Relaxed structures from a DFT study of La on W's site in free-standing monolayer 2H-WSe2

They can include metastable forms and reference structures, such as a clean host or a free molecule. Learned potentials proposed many of the starting structures, and made any amorphous part.

A slab (LaSe72W35, charge -2, net moment 1 μB), relaxed in r2SCAN+rVV10:
108
Lattice="19.7951 0 0 -9.8975 17.143 0 0 0 19" pbc="T T F"
Se 0.001 2.216 7.746
Se -7.989 16.039 7.732
Se 7.976 16.03 7.746
Se 6.608 1.904 7.841
Se 9.899 1.904 7.839
Se 13.195 1.903 7.839
Se 4.955 4.767 7.84
Se 8.251 4.76 7.839
Se 11.548 4.759 7.841
Se 14.845 4.76 7.839
Se -1.675 4.884 7.818
Se 1.678 4.863 7.828
Se 3.304 7.648 7.828
Se 6.6 7.615 7.84
Se 9.898 7.613 7.839
Se 13.196 7.614 7.839
Se -3.306 7.651 7.832
Se 0.003 7.663 7.832
Se -4.927 10.458 7.829
Se -1.643 10.481 7.831
Se 1.64 10.479 7.832
Se 4.924 10.453 7.829
Se 8.244 10.464 7.841
Se 11.551 10.464 7.842
Se -6.528 13.261 7.828
Se -3.267 13.312 7.833
Se -0.003 13.321 7.831
Se 3.26 13.305 7.832
Se 6.522 13.254 7.829
Se 4.828 16.148 7.819
Se -4.853 16.161 7.827
Se -1.625 16.177 7.829
Se 1.616 16.176 7.832
Se 3.297 1.898 7.864
Se 16.531 1.882 7.885
Se 9.9 13.334 7.864
W 4.954 2.858 9.502
W 8.255 2.857 9.503
W 11.548 2.853 9.504
W 14.849 2.853 9.503
W -1.648 3.036 9.501
W 1.689 2.993 9.501
W 6.603 5.714 9.503
W 9.898 5.711 9.504
W 13.199 5.712 9.504
W -3.319 5.768 9.503
W -0.001 5.783 9.502
W 3.318 5.772 9.503
W -4.948 8.574 9.504
W -1.65 8.594 9.503
W 1.654 8.593 9.504
W 4.943 8.572 9.504
W 8.248 8.563 9.504
W 11.548 8.561 9.504
W -6.558 11.385 9.503
W -3.283 11.414 9.503
W -0.002 11.427 9.504
W 3.28 11.41 9.504
W 6.555 11.38 9.503
W 9.897 11.419 9.503
W -8.149 14.185 9.501
W 4.886 14.248 9.503
W 8.148 14.179 9.502
W -4.898 14.254 9.502
W -1.631 14.275 9.503
W 1.627 14.27 9.504
W 6.442 17.049 9.502
La -9.884 17.132 9.498
W -6.464 17.103 9.501
W -3.243 17.127 9.503
W -0.004 17.137 9.504
W 3.24 17.129 9.503
Se 3.296 1.898 11.139
Se 16.532 1.881 11.118
Se 9.9 13.335 11.139
Se 6.607 1.904 11.164
Se 9.899 1.904 11.168
Se 13.196 1.903 11.167
Se 4.954 4.766 11.165
Se 8.251 4.76 11.168
Se 11.548 4.759 11.166
Se 14.845 4.759 11.167
Se -1.675 4.883 11.186
Se 1.677 4.862 11.176
Se 3.304 7.647 11.178
Se 6.6 7.615 11.167
Se 9.898 7.613 11.168
Se 13.196 7.614 11.168
Se -3.305 7.651 11.175
Se 0.003 7.662 11.175
Se -4.927 10.458 11.178
Se -1.643 10.481 11.176
Se 1.64 10.479 11.176
Se 4.924 10.454 11.179
Se 8.244 10.465 11.165
Se 11.55 10.465 11.165
Se -6.528 13.262 11.177
Se -3.268 13.313 11.173
Se -0.003 13.321 11.176
Se 3.261 13.305 11.175
Se 6.523 13.255 11.177
Se 4.829 16.148 11.186
Se -4.854 16.162 11.177
Se -1.626 16.177 11.177
Se 1.617 16.176 11.175
Se 0.001 2.214 11.254
Se -7.991 16.04 11.268
Se 7.978 16.031 11.255

A slab (LaSe72W35, charge -2, net moment 1 μB), relaxed in HSE06:
108
Lattice="19.7233 0 0 -9.8616 17.0809 0 0 0 19" pbc="T T F"
Se 0.004 2.212 7.742
Se -7.967 15.987 7.728
Se 7.948 15.972 7.743
Se 6.586 1.899 7.841
Se 9.865 1.899 7.838
Se 13.151 1.897 7.839
Se 8.223 4.745 7.838
Se 11.508 4.743 7.84
Se 14.794 4.744 7.839
Se 1.672 4.843 7.83
Se 4.938 4.753 7.84
Se -1.665 4.87 7.815
Se -3.293 7.626 7.831
Se 0.004 7.637 7.831
Se 3.293 7.621 7.828
Se 6.577 7.59 7.839
Se 9.864 7.587 7.838
Se 13.15 7.588 7.838
Se -4.911 10.425 7.828
Se -1.638 10.446 7.83
Se 1.634 10.444 7.83
Se 4.908 10.418 7.828
Se 8.214 10.428 7.84
Se 11.51 10.428 7.841
Se -6.511 13.222 7.83
Se 6.503 13.211 7.83
Se -3.26 13.269 7.832
Se -0.004 13.276 7.83
Se 3.25 13.259 7.831
Se -4.844 16.109 7.83
Se -1.622 16.121 7.828
Se 1.611 16.12 7.831
Se 4.812 16.088 7.816
Se 3.289 1.896 7.864
Se 16.479 1.873 7.893
Se 9.864 13.284 7.865
W 8.228 2.85 9.499
W 11.508 2.844 9.499
W 14.796 2.845 9.499
W 4.94 2.852 9.499
W -1.634 3.036 9.499
W 1.69 2.979 9.5
W -3.304 5.748 9.499
W 6.582 5.696 9.499
W 9.864 5.692 9.499
W 13.153 5.693 9.499
W -0.001 5.764 9.499
W 3.307 5.752 9.499
W -4.929 8.546 9.499
W 4.927 8.543 9.499
W 8.22 8.533 9.499
W 11.508 8.531 9.499
W -1.643 8.566 9.498
W 1.649 8.564 9.498
W -6.536 11.348 9.499
W 6.533 11.341 9.499
W -3.272 11.377 9.498
W -0.002 11.388 9.498
W 3.269 11.371 9.499
W 9.862 11.377 9.5
W -8.129 14.139 9.5
W 8.127 14.127 9.5
W -4.884 14.207 9.499
W -1.627 14.226 9.498
W 1.622 14.221 9.499
W 4.869 14.2 9.499
W 6.415 16.978 9.5
La -9.849 17.073 9.501
W -6.448 17.051 9.5
W -3.234 17.067 9.499
W -0.005 17.076 9.499
W 3.232 17.069 9.499
Se 3.29 1.896 11.135
Se 16.478 1.873 11.106
Se 9.865 13.284 11.135
Se 6.586 1.899 11.157
Se 9.865 1.899 11.16
Se 13.15 1.897 11.159
Se 8.223 4.745 11.16
Se 11.508 4.743 11.157
Se 14.794 4.744 11.159
Se 1.672 4.844 11.169
Se 4.938 4.753 11.158
Se -1.665 4.87 11.183
Se -3.293 7.626 11.166
Se 0.004 7.637 11.167
Se 3.293 7.622 11.17
Se 6.577 7.59 11.159
Se 9.864 7.587 11.16
Se 13.15 7.588 11.16
Se -4.91 10.425 11.169
Se -1.638 10.446 11.167
Se 1.634 10.444 11.167
Se 4.907 10.418 11.17
Se 8.214 10.427 11.158
Se 11.51 10.428 11.157
Se -6.51 13.221 11.169
Se 6.503 13.211 11.169
Se -3.259 13.269 11.165
Se -0.004 13.276 11.167
Se 3.25 13.259 11.167
Se -4.844 16.108 11.169
Se -1.621 16.121 11.169
Se 1.611 16.119 11.166
Se 4.811 16.088 11.183
Se 0.004 2.213 11.258
Se -7.966 15.986 11.273
Se 7.947 15.971 11.258

A slab (LaSe72W35, net moment 3 μB), relaxed in HSE06:
108
Lattice="19.7233 0 0 -9.8616 17.0809 0 0 0 19" pbc="T T F"
Se 6.581 1.902 7.839
Se 9.861 1.903 7.836
Se 13.14 1.901 7.839
Se -0.001 2.229 7.75
Se 4.938 4.749 7.839
Se 8.22 4.746 7.839
Se 11.501 4.746 7.839
Se 14.784 4.748 7.839
Se -1.672 4.87 7.815
Se 1.671 4.87 7.815
Se -3.297 7.622 7.831
Se -0.001 7.639 7.833
Se 3.295 7.622 7.831
Se 6.578 7.588 7.836
Se 9.861 7.588 7.839
Se 13.143 7.588 7.836
Se -4.909 10.414 7.831
Se -1.636 10.442 7.83
Se 1.634 10.442 7.83
Se 4.907 10.414 7.831
Se 8.217 10.429 7.839
Se 11.504 10.429 7.839
Se -6.48 13.197 7.815
Se 6.478 13.197 7.815
Se -3.246 13.26 7.833
Se -0.001 13.275 7.83
Se 3.244 13.26 7.833
Se -7.932 15.966 7.751
Se 7.93 15.965 7.75
Se -4.809 16.092 7.815
Se -1.613 16.124 7.831
Se 1.611 16.123 7.831
Se 4.807 16.092 7.815
Se 3.263 1.883 7.881
Se 16.459 1.883 7.881
Se 9.861 13.312 7.881
W 9.861 0.003 9.501
La 19.722 -0.001 9.499
W 8.222 2.848 9.501
W 11.5 2.848 9.501
W 14.785 2.85 9.501
W 4.937 2.85 9.501
W -1.665 3.037 9.5
W 1.663 3.037 9.501
W -3.31 5.744 9.501
W 3.308 5.744 9.501
W 6.577 5.696 9.501
W 9.861 5.693 9.501
W 13.144 5.696 9.501
W -0.001 5.762 9.501
W 4.933 8.538 9.501
W 8.216 8.535 9.501
W 11.505 8.535 9.501
W 14.788 8.538 9.501
W -1.649 8.564 9.501
W 1.647 8.564 9.501
W -6.542 11.342 9.501
W 6.54 11.342 9.501
W -3.269 11.37 9.501
W -0.001 11.387 9.501
W 3.268 11.371 9.501
W 9.861 11.379 9.501
W -8.064 14.12 9.501
W 8.062 14.12 9.5
W -4.872 14.199 9.501
W -1.621 14.225 9.501
W 1.62 14.225 9.501
W 4.87 14.199 9.501
W -6.4 17.003 9.501
W 6.398 17.002 9.5
W -3.233 17.073 9.501
W 3.231 17.073 9.501
Se 3.262 1.883 11.12
Se 16.459 1.883 11.119
Se 9.861 13.312 11.12
Se 6.581 1.902 11.163
Se 9.861 1.903 11.166
Se 13.14 1.901 11.163
Se -0.001 2.227 11.25
Se 4.938 4.749 11.163
Se 8.22 4.746 11.163
Se 11.502 4.746 11.162
Se 14.784 4.748 11.162
Se -1.672 4.87 11.187
Se 1.67 4.87 11.187
Se -3.297 7.622 11.17
Se -0.001 7.639 11.168
Se 3.295 7.622 11.171
Se 6.578 7.588 11.166
Se 9.861 7.588 11.162
Se 13.143 7.588 11.166
Se -4.909 10.414 11.17
Se -1.636 10.442 11.172
Se 1.634 10.443 11.172
Se 4.907 10.414 11.17
Se 8.217 10.429 11.163
Se 11.504 10.429 11.162
Se -6.48 13.197 11.187
Se 6.478 13.198 11.187
Se -3.246 13.26 11.168
Se -0.001 13.275 11.172
Se 3.244 13.26 11.169
Se -7.933 15.966 11.25
Se 7.931 15.966 11.25
Se -4.809 16.092 11.187
Se -1.613 16.124 11.17
Se 1.611 16.123 11.17
Se 4.807 16.092 11.187

A slab (LaSe72W35, charge -1, net moment 2 μB), relaxed in HSE06:
108
Lattice="19.7233 0 0 -9.8616 17.0809 0 0 0 19" pbc="T T F"
Se 0 2.245 7.742
Se -7.954 15.976 7.748
Se 7.954 15.976 7.747
Se 6.577 1.899 7.84
Se 9.861 1.9 7.838
Se 13.145 1.899 7.84
Se 4.934 4.746 7.841
Se 8.219 4.743 7.842
Se 11.504 4.743 7.841
Se 14.789 4.746 7.84
Se -1.671 4.881 7.814
Se 1.671 4.88 7.815
Se -3.297 7.629 7.833
Se 0 7.648 7.833
Se 3.297 7.629 7.833
Se 6.577 7.587 7.84
Se 9.861 7.583 7.838
Se 13.146 7.587 7.839
Se -4.911 10.421 7.829
Se -1.637 10.448 7.832
Se 1.637 10.448 7.832
Se 4.911 10.421 7.829
Se 8.213 10.421 7.842
Se 11.509 10.421 7.842
Se -6.511 13.213 7.836
Se 6.511 13.213 7.835
Se -3.255 13.262 7.834
Se 0 13.277 7.832
Se 3.254 13.262 7.834
Se -4.815 16.091 7.817
Se -1.616 16.121 7.834
Se 1.615 16.121 7.833
Se 4.815 16.092 7.816
Se 3.253 1.877 7.889
Se 16.47 1.878 7.888
Se 9.862 13.269 7.856
La 0 0.015 9.499
W 9.861 0 9.501
W 4.933 2.847 9.501
W 8.22 2.845 9.502
W 11.503 2.845 9.501
W 14.79 2.847 9.5
W -1.657 3.049 9.5
W 1.657 3.049 9.501
W 6.574 5.693 9.502
W 9.861 5.69 9.502
W 13.149 5.693 9.501
W -3.309 5.751 9.501
W 0 5.774 9.501
W 3.308 5.751 9.502
W -4.933 8.546 9.502
W 4.933 8.546 9.502
W 8.219 8.526 9.502
W 11.504 8.526 9.502
W -1.648 8.569 9.502
W 1.647 8.569 9.502
W -6.537 11.34 9.502
W 6.536 11.34 9.501
W -3.274 11.373 9.502
W 0 11.391 9.502
W 3.273 11.373 9.502
W 9.861 11.37 9.501
W -8.145 14.126 9.501
W 8.145 14.126 9.5
W -4.875 14.205 9.502
W -1.625 14.223 9.502
W 1.625 14.223 9.501
W 4.874 14.205 9.501
W -6.417 16.986 9.501
W 6.417 16.986 9.5
W -3.236 17.072 9.502
W 3.235 17.072 9.501
Se 3.253 1.877 11.113
Se 16.47 1.877 11.112
Se 9.861 13.269 11.146
Se 6.577 1.899 11.163
Se 9.862 1.9 11.164
Se 13.146 1.899 11.162
Se 4.934 4.746 11.163
Se 8.219 4.743 11.162
Se 11.504 4.743 11.161
Se 14.789 4.746 11.162
Se -1.671 4.88 11.187
Se 1.67 4.88 11.187
Se -3.297 7.628 11.17
Se 0 7.647 11.17
Se 3.297 7.628 11.17
Se 6.577 7.587 11.164
Se 9.861 7.583 11.165
Se 13.146 7.586 11.164
Se -4.911 10.421 11.175
Se -1.637 10.448 11.171
Se 1.637 10.448 11.171
Se 4.911 10.421 11.174
Se 8.213 10.421 11.161
Se 11.509 10.421 11.161
Se -6.511 13.214 11.167
Se 6.511 13.214 11.167
Se -3.255 13.262 11.169
Se 0 13.278 11.172
Se 3.254 13.262 11.169
Se -4.816 16.092 11.186
Se -1.615 16.122 11.169
Se 1.615 16.122 11.169
Se 4.815 16.092 11.185
Se -0.001 2.244 11.258
Se -7.956 15.976 11.253
Se 7.955 15.977 11.252

A slab (LaSe72W35, charge +2, net moment 1 μB), relaxed in rev-vdW-DF2:
108
Lattice="19.8263 0 0 -9.9132 17.1701 0 0 0 19" pbc="T T F"
Se 0 2.356 7.719
Se -7.879 15.997 7.713
Se 7.88 15.999 7.714
Se -1.693 4.952 7.831
Se 1.693 4.952 7.83
Se -6.489 13.241 7.843
Se 6.49 13.242 7.844
Se -4.785 16.161 7.833
Se 4.786 16.162 7.834
Se 3.27 1.886 7.888
Se 6.624 1.912 7.888
Se 9.914 1.912 7.886
Se 13.203 1.912 7.888
Se 16.556 1.887 7.888
Se 4.969 4.777 7.885
Se 8.266 4.772 7.896
Se 11.561 4.772 7.896
Se 14.858 4.777 7.886
Se 6.614 7.629 7.887
Se 9.913 7.625 7.892
Se 13.213 7.628 7.887
Se -3.32 7.673 7.893
Se 0 7.703 7.892
Se 3.32 7.674 7.894
Se -4.929 10.464 7.889
Se -1.641 10.501 7.893
Se 1.642 10.502 7.893
Se 4.929 10.465 7.89
Se 8.255 10.473 7.885
Se 11.571 10.473 7.885
Se -3.248 13.32 7.894
Se 0.001 13.341 7.894
Se 3.249 13.32 7.895
Se 9.913 13.356 7.871
Se -1.612 16.207 7.896
Se 1.613 16.207 7.897
La 9.915 17.16 9.264
W -1.679 3.092 9.515
W 1.68 3.092 9.515
W -8.122 14.178 9.516
W 8.123 14.179 9.517
W -6.403 17.074 9.519
W 6.404 17.076 9.521
W 9.914 0.016 9.585
W 4.947 2.855 9.554
W 8.27 2.858 9.577
W 11.557 2.859 9.577
W 14.879 2.856 9.555
W 6.608 5.729 9.576
W 9.913 5.725 9.578
W 13.218 5.729 9.576
W -3.326 5.767 9.571
W 0 5.79 9.558
W 3.326 5.767 9.571
W -1.66 8.616 9.585
W 1.661 8.616 9.586
W 4.97 8.583 9.583
W 8.259 8.576 9.576
W 11.568 8.576 9.576
W 14.856 8.583 9.583
W -6.576 11.403 9.572
W -3.286 11.424 9.586
W 0 11.447 9.592
W 3.286 11.424 9.587
W 6.577 11.403 9.573
W 9.913 11.441 9.554
W -4.9 14.279 9.56
W -1.624 14.299 9.588
W 1.624 14.299 9.588
W 4.901 14.28 9.561
W -3.26 17.165 9.574
W 3.26 17.165 9.575
Se 3.244 1.874 11.167
Se 6.603 1.916 11.25
Se 16.583 1.874 11.167
Se 0.001 2.165 11.181
Se 4.96 4.759 11.249
Se 14.866 4.759 11.25
Se 9.914 13.391 11.18
Se -8.052 16.096 11.194
Se 8.054 16.098 11.195
Se 9.913 1.918 11.275
Se 13.224 1.916 11.251
Se 8.262 4.771 11.259
Se 11.564 4.771 11.259
Se -1.673 4.886 11.27
Se 1.673 4.887 11.27
Se 6.619 7.626 11.271
Se 9.913 7.628 11.262
Se 13.208 7.626 11.271
Se -3.319 7.656 11.269
Se 0 7.674 11.264
Se 3.319 7.656 11.269
Se -4.944 10.472 11.275
Se -1.646 10.497 11.286
Se 1.646 10.497 11.286
Se 4.944 10.473 11.276
Se 8.268 10.489 11.251
Se 11.559 10.489 11.251
Se -6.537 13.288 11.259
Se -3.273 13.333 11.265
Se 0 13.346 11.287
Se 3.273 13.333 11.266
Se 6.538 13.289 11.26
Se -4.851 16.176 11.274
Se -1.627 16.215 11.271
Se 1.627 16.215 11.272
Se 4.852 16.177 11.275

A slab (LaSe72W35, charge +1, net moment 2 μB), relaxed in rev-vdW-DF2:
108
Lattice="19.8263 0 0 -9.9132 17.1701 0 0 0 19" pbc="T T F"
Se -7.973 16.05 7.738
Se 6.618 1.912 7.82
Se 9.913 1.914 7.813
Se 13.215 1.913 7.821
Se -0.002 2.246 7.753
Se 4.966 4.772 7.819
Se 8.265 4.771 7.819
Se 11.563 4.771 7.822
Se 14.864 4.769 7.821
Se -1.681 4.916 7.782
Se 1.684 4.899 7.795
Se 6.616 7.627 7.815
Se 9.913 7.627 7.82
Se 13.212 7.628 7.812
Se -3.316 7.664 7.815
Se 0.003 7.684 7.815
Se 3.317 7.663 7.811
Se -4.935 10.47 7.811
Se -1.643 10.499 7.808
Se 1.645 10.498 7.809
Se 4.936 10.467 7.811
Se 8.263 10.483 7.82
Se 11.566 10.483 7.82
Se -6.514 13.268 7.795
Se -3.262 13.33 7.816
Se -0.001 13.343 7.809
Se 3.261 13.326 7.816
Se 6.512 13.263 7.796
Se 7.967 16.049 7.754
Se -4.834 16.178 7.795
Se -1.622 16.209 7.812
Se 1.618 16.21 7.816
Se 4.816 16.168 7.783
Se 3.284 1.894 7.853
Se 16.572 1.879 7.869
Se 9.915 13.379 7.854
W 9.909 0.009 9.503
W 4.961 2.862 9.502
W 8.27 2.863 9.502
W 11.561 2.858 9.502
W 14.879 2.856 9.502
W 1.688 3.049 9.501
W -1.665 3.089 9.501
W 6.613 5.727 9.502
W 9.912 5.724 9.502
W 13.218 5.729 9.502
W -3.323 5.767 9.502
W -0.003 5.79 9.501
W 3.328 5.775 9.502
W -1.656 8.614 9.502
W 1.662 8.611 9.502
W 4.963 8.581 9.502
W 8.26 8.58 9.502
W 11.569 8.577 9.502
W 14.86 8.584 9.502
W -6.575 11.405 9.502
W -3.285 11.428 9.502
W 0.001 11.446 9.502
W 3.287 11.426 9.503
W 6.576 11.4 9.502
W 9.915 11.442 9.502
W -8.116 14.19 9.501
W 8.117 14.185 9.501
W -4.9 14.276 9.502
W -1.626 14.301 9.503
W 1.626 14.297 9.503
W 4.897 14.278 9.502
W -6.433 17.104 9.501
W 6.406 17.068 9.501
La -9.897 17.161 9.497
W -3.251 17.162 9.502
W 3.257 17.165 9.503
Se 3.283 1.894 11.149
Se 16.573 1.879 11.134
Se 9.915 13.38 11.149
Se 6.618 1.912 11.184
Se 9.913 1.914 11.192
Se 13.215 1.913 11.183
Se -0.002 2.243 11.246
Se 4.966 4.772 11.184
Se 8.264 4.771 11.185
Se 11.563 4.771 11.182
Se 14.864 4.769 11.182
Se -1.68 4.915 11.22
Se 1.683 4.898 11.208
Se 6.616 7.627 11.19
Se 9.913 7.627 11.185
Se 13.212 7.628 11.192
Se -3.316 7.664 11.188
Se 0.003 7.683 11.188
Se 3.317 7.662 11.193
Se -4.935 10.47 11.193
Se -1.643 10.499 11.196
Se 1.645 10.497 11.196
Se 4.936 10.466 11.194
Se 8.264 10.484 11.185
Se 11.566 10.483 11.184
Se -6.515 13.269 11.208
Se -3.262 13.33 11.189
Se -0.001 13.343 11.197
Se 3.261 13.326 11.189
Se 6.513 13.264 11.208
Se 7.97 16.051 11.246
Se -4.835 16.178 11.208
Se -1.622 16.209 11.193
Se 1.618 16.21 11.189
Se 4.817 16.168 11.221
Se -7.976 16.052 11.262

A slab (LaSe72W35, net moment 3 μB), relaxed in rev-vdW-DF2:
108
Lattice="19.8263 0 0 -9.9132 17.1701 0 0 0 19" pbc="T T F"
Se 0 2.233 7.736
Se -7.977 16.052 7.736
Se 7.982 16.053 7.733
Se 6.613 1.912 7.823
Se 9.912 1.913 7.816
Se 13.212 1.912 7.819
Se 4.962 4.771 7.825
Se 8.262 4.771 7.823
Se 11.563 4.771 7.821
Se 14.864 4.773 7.82
Se -1.679 4.894 7.796
Se 1.68 4.893 7.799
Se 6.613 7.628 7.819
Se 9.912 7.628 7.822
Se 13.213 7.629 7.816
Se -3.313 7.662 7.814
Se 0.001 7.679 7.818
Se 3.313 7.661 7.816
Se -4.934 10.47 7.813
Se -1.643 10.498 7.812
Se 1.644 10.497 7.812
Se 4.935 10.469 7.815
Se 8.262 10.485 7.822
Se 11.565 10.486 7.822
Se -6.514 13.269 7.797
Se -3.263 13.33 7.816
Se 0 13.344 7.811
Se 3.263 13.33 7.815
Se 6.515 13.268 7.795
Se -4.835 16.177 7.796
Se -1.622 16.209 7.814
Se 1.621 16.208 7.812
Se 4.836 16.178 7.794
Se 3.276 1.89 7.863
Se 16.551 1.892 7.858
Se 9.913 13.385 7.859
La 0.002 -0.001 9.497
W 9.914 0.005 9.502
W 4.957 2.861 9.505
W 8.266 2.861 9.504
W 11.561 2.862 9.501
W 14.869 2.862 9.5
W -1.674 3.047 9.501
W 1.673 3.046 9.504
W 6.611 5.727 9.506
W 9.913 5.723 9.503
W 13.215 5.727 9.501
W -3.324 5.773 9.502
W 0 5.789 9.504
W 3.324 5.772 9.506
W -1.657 8.61 9.504
W 1.657 8.609 9.505
W 4.961 8.582 9.505
W 8.259 8.581 9.504
W 11.568 8.58 9.502
W 14.866 8.583 9.502
W -6.575 11.405 9.503
W -3.285 11.43 9.503
W 0.001 11.447 9.504
W 3.286 11.43 9.503
W 6.576 11.405 9.503
W 9.913 11.445 9.502
W -8.112 14.195 9.502
W 8.112 14.197 9.5
W -4.899 14.276 9.503
W -1.628 14.3 9.503
W 1.629 14.3 9.502
W 4.9 14.276 9.5
W -6.436 17.093 9.504
W 6.439 17.095 9.498
W -3.252 17.162 9.504
W 3.252 17.163 9.5
Se 3.275 1.89 11.146
Se 16.55 1.89 11.14
Se 9.911 13.386 11.144
Se 6.615 1.911 11.185
Se 9.915 1.913 11.188
Se 13.213 1.912 11.181
Se 4.963 4.771 11.186
Se 8.264 4.77 11.185
Se 11.564 4.77 11.182
Se 14.864 4.771 11.182
Se -1.68 4.892 11.209
Se 1.678 4.892 11.211
Se 6.614 7.628 11.191
Se 9.914 7.628 11.184
Se 13.213 7.628 11.188
Se -3.314 7.661 11.192
Se 0 7.679 11.191
Se 3.313 7.661 11.195
Se -4.935 10.47 11.192
Se -1.643 10.498 11.195
Se 1.644 10.499 11.196
Se 4.935 10.471 11.193
Se 8.262 10.486 11.184
Se 11.565 10.486 11.183
Se -6.515 13.269 11.208
Se -3.263 13.33 11.19
Se 0.001 13.345 11.194
Se 3.264 13.332 11.188
Se 6.516 13.27 11.207
Se -4.835 16.177 11.211
Se -1.62 16.209 11.192
Se 1.623 16.209 11.19
Se 4.838 16.179 11.206
Se -0.002 2.229 11.267
Se -7.983 16.053 11.267
Se 7.983 16.055 11.263

A slab (LaSe72W35, charge -1, net moment 2 μB), relaxed in rev-vdW-DF2:
108
Lattice="19.8263 0 0 -9.9132 17.1701 0 0 0 19" pbc="T T F"
Se 0.009 2.204 7.739
Se 7.961 16.043 7.724
Se -8 16.076 7.737
Se 3.31 1.911 7.84
Se 6.623 1.913 7.819
Se 9.916 1.912 7.816
Se 13.216 1.909 7.82
Se 4.968 4.779 7.819
Se 8.268 4.773 7.816
Se 11.567 4.771 7.819
Se 14.868 4.77 7.818
Se -1.674 4.882 7.797
Se 1.684 4.87 7.811
Se 6.614 7.631 7.816
Se 9.915 7.632 7.819
Se 13.216 7.63 7.816
Se -3.309 7.659 7.811
Se 0.002 7.672 7.811
Se 3.31 7.66 7.806
Se -4.935 10.474 7.811
Se -1.645 10.496 7.808
Se 1.64 10.494 7.809
Se 4.93 10.467 7.809
Se 8.262 10.491 7.82
Se 11.565 10.491 7.818
Se -6.522 13.279 7.797
Se -3.268 13.335 7.811
Se -0.005 13.343 7.809
Se 3.257 13.327 7.812
Se 6.507 13.265 7.792
Se -4.854 16.193 7.811
Se -1.624 16.207 7.806
Se 1.617 16.206 7.809
Se 4.828 16.173 7.792
Se 16.554 1.885 7.862
Se 9.909 13.394 7.862
W 9.909 -0.001 9.499
W 4.969 2.869 9.498
W 8.271 2.868 9.498
W 11.565 2.861 9.499
W 14.873 2.862 9.499
W -1.653 3.029 9.499
W 1.696 2.992 9.499
W 6.619 5.729 9.498
W 9.916 5.725 9.498
W 13.219 5.726 9.499
W -3.321 5.771 9.499
W -0.002 5.787 9.499
W 3.329 5.781 9.498
W -4.956 8.585 9.499
W -1.653 8.607 9.499
W 1.656 8.605 9.499
W 4.954 8.582 9.498
W 8.26 8.585 9.498
W 11.568 8.585 9.499
W -6.576 11.408 9.498
W -3.286 11.435 9.499
W -0.003 11.445 9.499
W 3.282 11.428 9.499
W 6.568 11.402 9.499
W 9.915 11.45 9.499
W -8.115 14.225 9.499
W 8.099 14.192 9.499
W -4.902 14.275 9.498
W -1.633 14.302 9.499
W 1.625 14.298 9.499
W 4.892 14.271 9.499
W -6.474 17.142 9.499
W 6.427 17.088 9.499
La 9.878 17.148 9.501
W -3.241 17.162 9.498
W 3.245 17.157 9.499
Se 16.553 1.885 11.136
Se 9.91 13.394 11.135
Se 3.31 1.911 11.157
Se 6.623 1.913 11.178
Se 9.915 1.912 11.181
Se 13.216 1.91 11.177
Se 4.968 4.779 11.178
Se 8.268 4.773 11.181
Se 11.567 4.771 11.178
Se 14.868 4.77 11.18
Se -1.675 4.883 11.201
Se 1.684 4.871 11.186
Se 6.614 7.631 11.181
Se 9.915 7.632 11.178
Se 13.216 7.63 11.181
Se -3.309 7.659 11.186
Se 0.002 7.672 11.186
Se 3.31 7.66 11.191
Se -4.935 10.474 11.186
Se -1.646 10.496 11.189
Se 1.64 10.494 11.188
Se 4.93 10.467 11.188
Se 8.262 10.491 11.177
Se 11.566 10.491 11.179
Se -6.521 13.278 11.2
Se -3.268 13.335 11.186
Se -0.005 13.343 11.188
Se 3.257 13.327 11.186
Se 6.507 13.264 11.205
Se -4.853 16.193 11.186
Se -1.625 16.207 11.191
Se 1.616 16.206 11.188
Se 4.827 16.173 11.206
Se 0.01 2.206 11.261
Se 7.959 16.042 11.276
Se -7.998 16.075 11.262
